Relaxed surfaces of GaTaO4 (P2/c)

Miller indices refer to the conventional cell with roughly a = 4.6 Å, b = 5.6 Å, c = 5.0 Å, beta = 90.3°. A slab's termination, or an adsorbate's site, needn't be the most stable one. Unless it was free, the lattice is the bulk crystal's, which may come from another functional.

A (010) slab (4 Ga, 16 O and 4 Ta atoms), relaxed in r2SCAN:
24
Lattice="4.5945 0 0 0.0458 4.9658 0 0 0 24.7793" pbc="T T F"
O 3.437 2.68 7.454
O 1.226 4.769 7.454
Ga 2.309 1.241 7.987
Ta 0.034 3.724 8.493
O 3.539 0.341 9.016
O 1.078 2.142 9.016
O 3.575 2.865 10.216
O 1.088 4.584 10.216
Ta 0.011 1.241 10.648
Ga 2.332 3.724 11.446
O 3.353 0.39 11.778
O 1.265 2.093 11.778
O 3.376 2.873 13.001
O 1.288 4.576 13.001
Ga 2.309 1.241 13.334
Ta 0.034 3.724 14.132
O 3.552 0.382 14.563
O 1.065 2.101 14.563
O 3.562 2.824 15.764
O 1.101 4.625 15.764
Ta 0.011 1.241 16.287
Ga 2.332 3.724 16.792
O 3.414 0.197 17.326
O 1.203 2.286 17.326

A (11-1) slab (8 Ga, 32 O and 8 Ta atoms), relaxed in r2SCAN:
48
Lattice="6.7965 0 0 -3.137 6.5074 0 0 0 25.9593" pbc="T T F"
O -0.447 4.753 7.517
O 4.289 2.7 7.837
O 2.146 4.482 7.834
O 0.519 2.256 8.39
Ga 2.476 2.698 8.415
O 2.562 0.706 8.504
Ta 0.972 5.739 8.522
Ta -1.049 3.406 8.668
Ga 0.745 0.389 9.041
O 5.578 0.359 9.2
O -2.243 4.997 9.513
O 0.44 4.761 9.98
O 2.702 3.018 10.323
O 5.366 2.814 10.595
O 0.765 0.98 10.871
Ga 5.62 0.997 11.221
Ta 4.093 4.307 11.29
O 3.704 0.59 11.404
O 2.621 5.502 11.602
Ta 2.268 1.779 11.777
Ga 0.703 5.106 11.857
O -1.265 5.135 12.221
O 0.896 3.267 12.429
O 3.57 3.058 12.766
O 5.841 1.298 13.193
O 1.719 1.089 13.53
O 0.742 5.728 13.738
Ga -1.225 5.757 14.102
Ta 0.347 2.577 14.183
O 3.653 5.362 14.357
O -1.09 3.766 14.555
Ta 5.318 0.049 14.669
Ga 3.791 3.359 14.739
O 1.849 3.376 15.088
O 4.045 1.542 15.365
O -0.088 1.338 15.636
O -0.963 6.103 15.979
O 1.72 5.867 16.447
O 3.833 3.997 16.759
Ga 1.87 3.967 16.918
Ta 3.663 0.95 17.291
Ta -1.494 5.124 17.438
Ga 0.139 1.658 17.544
O 0.052 3.65 17.455
O 2.095 2.1 17.569
O 5.121 1.656 18.122
O -2.668 6.381 18.126
O -0.076 6.11 18.442

A (011) slab (6 Ga, 24 O and 6 Ta atoms), relaxed in r2SCAN:
36
Lattice="4.5945 0 0 0.0458 7.4657 0 0 0 25.7763" pbc="T T F"
O 1.1 3.27 7.494
O 3.455 0.594 7.879
Ga 2.28 1.986 8.016
O 0.798 5.99 8.256
Ta 0.227 4.251 8.887
O 3.385 3.007 9.107
Ta 4.509 7.347 9.294
O 1.26 1.263 9.411
O 3.516 5.638 9.827
O 1.288 3.943 10.349
Ga 2.335 2.213 10.844
O 3.546 0.738 10.87
O 1.073 6.685 11.108
Ga 2.389 5.264 11.354
O 3.381 3.541 11.794
O 1.067 1.863 12.208
Ta 0.039 0.059 12.543
O 3.399 6.133 12.764
O 1.287 4.635 13.013
Ta 4.601 3.244 13.233
O 3.574 1.44 13.568
O 1.305 7.227 13.982
Ga 2.297 5.504 14.422
O 3.614 4.084 14.668
Ga 2.306 1.09 14.933
O 1.094 2.565 14.907
O 3.399 6.825 15.427
O 1.17 5.131 15.949
O 3.381 2.04 16.365
Ta 0.177 3.422 16.482
O 1.255 0.296 16.67
Ta 4.459 6.518 16.89
O 3.888 4.779 17.52
Ga 2.36 1.317 17.76
O 1.185 2.709 17.897
O 3.54 0.033 18.282
